Relaxed structures: PdNb2Te6

A uniaxial stress strained PdNb2Te6 along [010]. Positive strain is tensile. Indices refer to the conventional cell of the ordered crystal (C2/m). The atoms and the rest of the lattice relaxed, so that the only stress is the imposed one.

PdNb2Te6 (C2/m), -1.5% uniaxial strain along [010], relaxed in r2SCAN+rVV10:
{"group": "C2/m", "cell": {"a": 13.797, "b": 3.521, "c": 11.293, "beta": 117.33}, "sites": [["Nb", "4i", 0.1707, 0.5, 0.2838], ["Pd", "2a", 0, 0, 0], ["Te", "4i", 0.0026, 0, 0.7673], ["Te", "4i", 0.1626, 0.5, 0.541], ["Te", "4i", 0.2143, 0, 0.1217]]}

PdNb2Te6 (C2/m), -1.5% uniaxial strain along [010], relaxed in rVV10:
{"group": "C2/m", "cell": {"a": 13.893, "b": 3.559, "c": 11.469, "beta": 117.27}, "sites": [["Nb", "4i", 0.1708, 0.5, 0.2835], ["Pd", "2a", 0, 0, 0], ["Te", "4i", 0.0037, 0, 0.767], ["Te", "4i", 0.1605, 0.5, 0.5406], ["Te", "4i", 0.2168, 0, 0.1229]]}

PdNb2Te6 (C2/m), -3% uniaxial strain along [010], relaxed in r2SCAN+rVV10:
{"group": "C2/m", "cell": {"a": 13.839, "b": 3.467, "c": 11.33, "beta": 117.32}, "sites": [["Nb", "4i", 0.1702, 0.5, 0.2841], ["Pd", "2a", 0, 0, 0], ["Te", "4i", 0.0037, 0, 0.7684], ["Te", "4i", 0.1618, 0.5, 0.5408], ["Te", "4i", 0.2139, 0, 0.1216]]}

PdNb2Te6 (C2/m), -3% uniaxial strain along [010], relaxed in rVV10:
{"group": "C2/m", "cell": {"a": 13.936, "b": 3.505, "c": 11.5, "beta": 117.19}, "sites": [["Nb", "4i", 0.1703, 0.5, 0.2838], ["Pd", "2a", 0, 0, 0], ["Te", "4i", 0.0047, 0, 0.7679], ["Te", "4i", 0.1598, 0.5, 0.5405], ["Te", "4i", 0.2162, 0, 0.1226]]}

PdNb2Te6 (C2/m), -4.5% uniaxial strain along [010], relaxed in r2SCAN+rVV10:
{"group": "C2/m", "cell": {"a": 13.884, "b": 3.414, "c": 11.372, "beta": 117.33}, "sites": [["Nb", "4i", 0.17, 0.5, 0.2845], ["Pd", "2a", 0, 0, 0], ["Te", "4i", 0.0045, 0, 0.7696], ["Te", "4i", 0.161, 0.5, 0.5403], ["Te", "4i", 0.2135, 0, 0.1215]]}

PdNb2Te6 (C2/m), -4.5% uniaxial strain along [010], relaxed in rVV10:
{"group": "C2/m", "cell": {"a": 13.996, "b": 3.451, "c": 11.537, "beta": 117.22}, "sites": [["Nb", "4i", 0.1698, 0.5, 0.2841], ["Pd", "2a", 0, 0, 0], ["Te", "4i", 0.0055, 0, 0.7689], ["Te", "4i", 0.1593, 0.5, 0.5402], ["Te", "4i", 0.2157, 0, 0.1224]]}

PdNb2Te6 (C2/m), -4.5% uniaxial strain along [010], other dimensions held, relaxed in r2SCAN+rVV10:
{"group": "C2/m", "cell": {"a": 13.737, "b": 3.414, "c": 11.253, "beta": 117.26}, "sites": [["Nb", "4i", 0.1692, 0.5, 0.2835], ["Pd", "2a", 0, 0, 0], ["Te", "4i", 0.0061, 0, 0.7684], ["Te", "4i", 0.1602, 0.5, 0.5406], ["Te", "4i", 0.2151, 0, 0.1208]]}

PdNb2Te6 (C2/m), -4.5% uniaxial strain along [010], other dimensions held, relaxed in rVV10:
{"group": "C2/m", "cell": {"a": 13.837, "b": 3.451, "c": 11.435, "beta": 117.26}, "sites": [["Nb", "4i", 0.1693, 0.5, 0.2832], ["Pd", "2a", 0, 0, 0], ["Te", "4i", 0.0072, 0, 0.7682], ["Te", "4i", 0.1583, 0.5, 0.54], ["Te", "4i", 0.2175, 0, 0.1221]]}
